Relaxed structures from a DFT study of the reaction MoOCl4* → MoOCl3* + Cl* on Mo(110) precovered with 7.1 CH3 per nm²

They can include metastable forms and reference structures, such as a clean host or a free molecule. Learned potentials proposed many of the starting structures, and made any amorphous part.

A slab (C8H24Mo64), relaxed in rev-vdW-DF2 with the first 32 atoms held:
96
Lattice="10.9074 0 0 -3.6358 10.2836 0 0 0 25" pbc="T T F"
Mo 0 0 6
Mo 2.727 0 6
Mo 5.454 0 6
Mo 8.181 0 6
Mo -0.909 2.571 6
Mo 1.818 2.571 6
Mo 4.545 2.571 6
Mo 7.272 2.571 6
Mo -1.818 5.142 6
Mo 0.909 5.142 6
Mo 3.636 5.142 6
Mo 6.363 5.142 6
Mo -2.727 7.713 6
Mo 0 7.713 6
Mo 2.727 7.713 6
Mo 5.454 7.713 6
Mo 0.909 1.285 8.226
Mo 3.636 1.285 8.226
Mo 6.363 1.285 8.226
Mo 9.089 1.285 8.226
Mo 0 3.856 8.226
Mo 2.727 3.856 8.226
Mo 5.454 3.856 8.226
Mo 8.181 3.856 8.226
Mo -0.909 6.427 8.226
Mo 1.818 6.427 8.226
Mo 4.545 6.427 8.226
Mo 7.272 6.427 8.226
Mo -1.818 8.998 8.226
Mo 0.909 8.998 8.226
Mo 3.636 8.998 8.226
Mo 6.363 8.998 8.226
Mo 2.719 -0.001 10.447
Mo 3.627 5.144 10.449
Mo 6.372 5.145 10.45
Mo -2.725 7.717 10.413
Mo 2.714 7.688 10.44
Mo 5.474 7.727 10.422
Mo 4.538 10.282 10.433
Mo 5.446 0.026 10.489
Mo 10.901 0.014 10.484
Mo 1.836 2.548 10.466
Mo 4.548 2.55 10.46
Mo 7.303 2.563 10.513
Mo 9.995 2.57 10.456
Mo 0.919 5.129 10.474
Mo 9.083 5.155 10.489
Mo 0.012 7.691 10.499
Mo 5.522 3.883 12.538
Mo 6.418 8.939 12.537
Mo 3.685 8.994 12.538
Mo 0.924 1.311 12.614
Mo 0.1 3.879 12.557
Mo 2.829 3.934 12.616
Mo -0.968 6.435 12.612
Mo 7.243 6.402 12.63
Mo 4.446 6.479 12.578
Mo -1.782 9.02 12.634
Mo 0.879 8.975 12.6
Mo 6.339 1.21 12.722
Mo 8.163 3.843 12.732
Mo 3.689 1.302 12.757
Mo 9.059 1.368 12.786
Mo 1.801 6.519 12.918
C 7.745 0.055 14.369
C 1.928 0.348 14.42
C 6.816 4.829 14.383
C 0.096 5.384 14.374
C 3.248 5.564 14.456
H 8.828 0.252 14.634
H 3.304 4.433 14.627
H 5.766 4.449 14.58
H 4.314 5.929 14.612
H 6.736 5.949 14.612
H 1.154 9.163 14.649
H 4.06 9.219 14.569
C 4.988 1.583 14.693
C 8.992 2.675 14.701
H 0.074 4.297 14.664
C 1.439 8.069 14.688
H -1.828 9.542 14.719
H 9.122 3.762 14.844
H -0.812 5.861 14.831
H 1.059 0.855 14.91
H 5.943 2.119 14.873
H 2.822 0.682 14.972
H 4.237 2.332 15.009
H 0.94 5.758 14.967
H 9.947 2.265 15.075
H 7.18 0.495 15.205
H 2.391 8.094 15.24
H 7.364 4.455 15.26
H 0.663 7.639 15.337
H 4.954 0.731 15.393
H 8.181 2.363 15.379
H 2.778 5.917 15.389
